Relaxed structures: Fm-3m Mg2Si(111) on Fm-3m Rb2Te(111)

7 cells of Mg2Si(111) on 4 of Rb2Te(111), with [3-1-2] along [10-1]; the film is strained by +1.5% and +1.5% in the plane and −0.5% along its normal. The learned potential PET-MAD placed the film on the substrate, for up to three pairs of terminations. DFT then relaxed up to 6 Å on each side of the interface, with the rest of the substrate held and the rest of the film rigid, and the same atoms of each slab alone.

The interface (98 Mg, 32 Rb, 49 Si and 16 Te atoms), relaxed in r2SCAN+rVV10:
195
Lattice="12.0045 0 0 -6.0023 10.3962 0 0 0 56" pbc="T T F"
Rb -0.002 3.47 6.682
Rb 6 3.47 6.682
Rb -3.003 8.668 6.682
Rb 2.999 8.668 6.682
Te -0.002 0.005 7.863
Te 6 0.005 7.863
Te -3.003 5.203 7.863
Te 2.999 5.203 7.863
Rb 3.005 1.74 9.13
Rb 9.007 1.74 9.13
Rb 0.004 6.938 9.13
Rb 6.006 6.938 9.13
Rb 0 0 11.565
Rb 6.002 0 11.565
Rb -3.001 5.198 11.565
Rb 3.001 5.198 11.565
Te 3.001 1.733 12.79
Te 9.003 1.733 12.79
Te 0 6.931 12.79
Te 6.002 6.931 12.79
Rb 0 3.465 14.015
Rb 6.002 3.465 14.015
Rb -3.001 8.664 14.015
Rb 3.001 8.664 14.015
Rb 3.001 1.733 16.466
Rb 9.003 1.733 16.466
Rb 0 6.931 16.466
Rb 6.002 6.931 16.466
Te 0 3.465 17.691
Te 6.002 3.465 17.691
Te -3.001 8.664 17.691
Te 3.001 8.664 17.691
Rb 0 0 18.916
Rb 6.002 0 18.916
Rb -3.001 5.198 18.916
Rb 3.001 5.198 18.916
Rb 5.965 3.541 21.42
Rb -3.047 8.572 21.414
Rb 3.077 8.638 21.407
Rb -0.009 3.448 21.451
Te -0.005 10.395 22.256
Te 0.117 0.064 22.749
Te 9.027 5.03 22.76
Te 2.841 5.241 22.755
Rb 8.86 1.511 23.487
Rb 3.223 1.693 23.473
Rb -0.088 7.17 23.53
Rb 5.992 6.907 23.98
Mg 0.567 0.727 25.663
Mg 9.37 4.261 25.655
Mg 2.007 5.25 25.661
Mg 5.147 2.407 26.402
Mg -1.76 8.369 26.423
Mg 2.537 9.817 26.397
Si 10.206 1.514 26.767
Si 2.497 2.807 26.765
Si -0.768 5.884 26.777
Si 6.832 4.406 26.858
Si 3.42 7.358 26.864
Si -4.329 8.835 26.866
Si -0.025 10.327 26.862
Mg 5.976 6.864 27.242
Mg -0.028 3.401 27.678
Mg 3.271 0.436 27.807
Mg 7.764 2.026 27.805
Mg 4.052 4.811 27.821
Mg -3.289 6.221 27.831
Mg 0.896 7.744 27.81
Mg 5.16 9.558 27.822
Mg 10.253 1.476 29.591
Mg 2.501 2.866 29.592
Mg 6.807 4.371 29.607
Mg -0.825 5.855 29.595
Mg 3.403 7.39 29.609
Mg -4.288 8.83 29.609
Mg -0.026 10.329 29.577
Si 3.403 0.432 30.534
Si 7.694 1.912 30.533
Si -0.026 3.398 30.501
Si 4.245 4.88 30.513
Si -3.447 6.356 30.517
Si 0.829 7.852 30.536
Si 5.124 9.354 30.515
Mg 0.831 0.922 31.425
Mg 5.118 2.408 31.425
Mg 9.406 3.893 31.425
Mg 1.688 5.378 31.425
Mg 5.976 6.863 31.425
Mg -1.742 8.348 31.425
Mg 2.546 9.834 31.425
Mg 3.403 0.428 33.252
Mg 7.691 1.914 33.252
Mg -0.027 3.399 33.252
Mg 4.261 4.884 33.252
Mg -3.456 6.369 33.252
Mg 0.831 7.854 33.252
Mg 5.118 9.339 33.252
Si 0.832 0.923 34.153
Si 5.119 2.408 34.153
Si 9.406 3.893 34.153
Si 1.689 5.379 34.153
Si 5.977 6.864 34.153
Si -1.741 8.349 34.153
Si 2.547 9.834 34.153
Mg 10.263 1.418 35.055
Mg 2.546 2.903 35.055
Mg 6.833 4.388 35.055
Mg -0.884 5.873 35.055
Mg 3.403 7.358 35.055
Mg -4.314 8.843 35.055
Mg -0.027 10.329 35.055
Mg 0.831 0.923 36.882
Mg 5.118 2.409 36.882
Mg 9.406 3.894 36.882
Mg 1.688 5.379 36.882
Mg 5.976 6.864 36.882
Mg -1.741 8.349 36.882
Mg 2.546 9.835 36.882
Si 10.264 1.418 37.783
Si 2.547 2.903 37.783
Si 6.834 4.388 37.783
Si -0.883 5.874 37.783
Si 3.404 7.359 37.783
Si -4.313 8.844 37.783
Si -0.026 10.329 37.783
Mg 3.403 0.427 38.685
Mg 7.691 1.913 38.685
Mg -0.027 3.398 38.685
Mg 4.261 4.883 38.685
Mg -3.457 6.368 38.685
Mg 0.831 7.853 38.685
Mg 5.118 9.338 38.685
Mg 10.263 1.419 40.511
Mg 2.546 2.904 40.511
Mg 6.833 4.389 40.511
Mg -0.884 5.874 40.511
Mg 3.403 7.359 40.511
Mg -4.314 8.844 40.511
Mg -0.027 10.33 40.511
Si 3.404 0.428 41.413
Si 7.692 1.913 41.413
Si -0.026 3.398 41.413
Si 4.262 4.883 41.413
Si -3.456 6.369 41.413
Si 0.832 7.854 41.413
Si 5.119 9.339 41.413
Mg 0.831 0.922 42.315
Mg 5.118 2.408 42.315
Mg 9.406 3.893 42.315
Mg 1.688 5.378 42.315
Mg 5.976 6.863 42.315
Mg -1.742 8.348 42.315
Mg 2.546 9.834 42.315
Mg 3.403 0.428 44.141
Mg 7.691 1.914 44.141
Mg -0.027 3.399 44.141
Mg 4.261 4.884 44.141
Mg -3.456 6.369 44.141
Mg 0.831 7.854 44.141
Mg 5.118 9.339 44.141
Si 0.831 0.924 45.023
Si 5.119 2.409 45.023
Si 9.406 3.894 45.023
Si 1.689 5.38 45.023
Si 5.976 6.865 45.023
Si -1.741 8.35 45.023
Si 2.546 9.835 45.023
Mg 10.263 1.419 45.947
Mg 2.546 2.904 45.947
Mg 6.833 4.389 45.947
Mg -0.884 5.874 45.947
Mg 3.403 7.359 45.947
Mg -4.314 8.844 45.947
Mg -0.026 10.33 45.947
Mg 0.831 0.923 47.724
Mg 5.119 2.408 47.724
Mg 9.406 3.893 47.724
Mg 1.689 5.378 47.724
Mg 5.976 6.864 47.724
Mg -1.741 8.349 47.724
Mg 2.546 9.834 47.724
Si 10.264 1.415 48.705
Si 2.547 2.9 48.705
Si 6.834 4.385 48.705
Si -0.883 5.871 48.705
Si 3.404 7.356 48.705
Si -4.313 8.841 48.705
Si -0.026 10.326 48.705
Mg 3.402 0.425 49.344
Mg 7.689 1.91 49.344
Mg -0.028 3.396 49.344
Mg 4.26 4.881 49.344
Mg -3.458 6.366 49.344
Mg 0.83 7.851 49.344
Mg 5.117 9.336 49.344

The strained slab of Fm-3m Mg2Si(111) alone (98 Mg and 49 Si atoms), relaxed in r2SCAN+rVV10:
147
Lattice="12.0045 0 0 -6.0023 10.3962 0 0 0 38.4" pbc="T T F"
Mg 0.828 0.918 7.61
Mg 5.115 2.404 7.61
Mg 9.403 3.889 7.61
Mg 1.685 5.374 7.61
Mg 5.973 6.859 7.61
Mg -1.745 8.344 7.61
Mg 2.543 9.83 7.609
Si 10.26 1.413 8.26
Si 2.543 2.899 8.26
Si 6.83 4.384 8.26
Si -0.887 5.869 8.26
Si 3.4 7.354 8.26
Si -4.317 8.839 8.26
Si -0.03 10.325 8.26
Mg 3.4 0.423 9.236
Mg 7.688 1.908 9.236
Mg -0.03 3.393 9.236
Mg 4.258 4.879 9.236
Mg -3.46 6.364 9.236
Mg 0.828 7.849 9.236
Mg 5.115 9.334 9.236
Mg 10.261 1.414 11.03
Mg 2.544 2.899 11.03
Mg 6.831 4.384 11.03
Mg -0.886 5.869 11.03
Mg 3.401 7.354 11.03
Mg -4.316 8.84 11.03
Mg -0.029 10.325 11.03
Si 3.401 0.424 11.948
Si 7.688 1.909 11.948
Si -0.029 3.394 11.948
Si 4.258 4.879 11.948
Si -3.459 6.364 11.948
Si 0.829 7.85 11.948
Si 5.116 9.335 11.948
Mg 0.828 0.918 12.848
Mg 5.116 2.404 12.848
Mg 9.403 3.889 12.848
Mg 1.686 5.374 12.848
Mg 5.973 6.859 12.848
Mg -1.744 8.344 12.848
Mg 2.543 9.83 12.848
Mg 3.401 0.425 14.674
Mg 7.688 1.91 14.674
Mg -0.029 3.395 14.674
Mg 4.258 4.88 14.674
Mg -3.459 6.365 14.674
Mg 0.828 7.85 14.674
Mg 5.116 9.335 14.674
Si 0.829 0.919 15.575
Si 5.117 2.404 15.575
Si 9.404 3.889 15.575
Si 1.687 5.375 15.575
Si 5.974 6.86 15.575
Si -1.743 8.345 15.575
Si 2.544 9.83 15.575
Mg 10.261 1.414 16.478
Mg 2.543 2.899 16.478
Mg 6.831 4.384 16.478
Mg -0.886 5.869 16.478
Mg 3.401 7.354 16.478
Mg -4.316 8.839 16.478
Mg -0.029 10.325 16.478
Mg 0.829 0.919 18.304
Mg 5.116 2.405 18.304
Mg 9.403 3.89 18.304
Mg 1.686 5.375 18.304
Mg 5.973 6.86 18.304
Mg -1.744 8.345 18.304
Mg 2.543 9.831 18.304
Si 10.262 1.414 19.205
Si 2.544 2.899 19.205
Si 6.832 4.385 19.205
Si -0.886 5.87 19.205
Si 3.402 7.355 19.205
Si -4.315 8.84 19.205
Si -0.028 10.325 19.205
Mg 3.401 0.423 20.108
Mg 7.688 1.909 20.108
Mg -0.029 3.394 20.108
Mg 4.258 4.879 20.108
Mg -3.459 6.364 20.108
Mg 0.828 7.849 20.108
Mg 5.116 9.335 20.108
Mg 10.261 1.415 21.934
Mg 2.543 2.9 21.934
Mg 6.831 4.385 21.934
Mg -0.886 5.87 21.934
Mg 3.401 7.355 21.934
Mg -4.316 8.84 21.934
Mg -0.029 10.326 21.934
Si 3.402 0.424 22.835
Si 7.689 1.909 22.835
Si -0.028 3.394 22.835
Si 4.259 4.88 22.835
Si -3.458 6.365 22.835
Si 0.829 7.85 22.835
Si 5.117 9.335 22.835
Mg 0.828 0.918 23.738
Mg 5.116 2.404 23.738
Mg 9.403 3.889 23.738
Mg 1.686 5.374 23.738
Mg 5.973 6.859 23.738
Mg -1.744 8.344 23.738
Mg 2.543 9.83 23.738
Mg 3.401 0.425 25.564
Mg 7.688 1.91 25.564
Mg -0.029 3.395 25.564
Mg 4.258 4.88 25.564
Mg -3.459 6.365 25.564
Mg 0.828 7.85 25.564
Mg 5.116 9.335 25.564
Si 0.829 0.92 26.445
Si 5.116 2.405 26.445
Si 9.403 3.89 26.445
Si 1.686 5.375 26.445
Si 5.974 6.861 26.445
Si -1.744 8.346 26.445
Si 2.544 9.831 26.445
Mg 10.261 1.415 27.369
Mg 2.544 2.9 27.369
Mg 6.831 4.385 27.369
Mg -0.886 5.87 27.369
Mg 3.401 7.355 27.369
Mg -4.316 8.84 27.369
Mg -0.029 10.326 27.369
Mg 0.829 0.919 29.146
Mg 5.116 2.404 29.146
Mg 9.404 3.889 29.146
Mg 1.687 5.374 29.146
Mg 5.974 6.86 29.146
Mg -1.743 8.345 29.146
Mg 2.544 9.83 29.146
Si 10.261 1.411 30.128
Si 2.544 2.896 30.128
Si 6.832 4.381 30.128
Si -0.886 5.867 30.128
Si 3.402 7.352 30.128
Si -4.316 8.837 30.128
Si -0.028 10.322 30.128
Mg 3.4 0.421 30.767
Mg 7.687 1.906 30.767
Mg -0.03 3.392 30.767
Mg 4.257 4.877 30.767
Mg -3.46 6.362 30.767
Mg 0.827 7.847 30.767
Mg 5.115 9.332 30.767
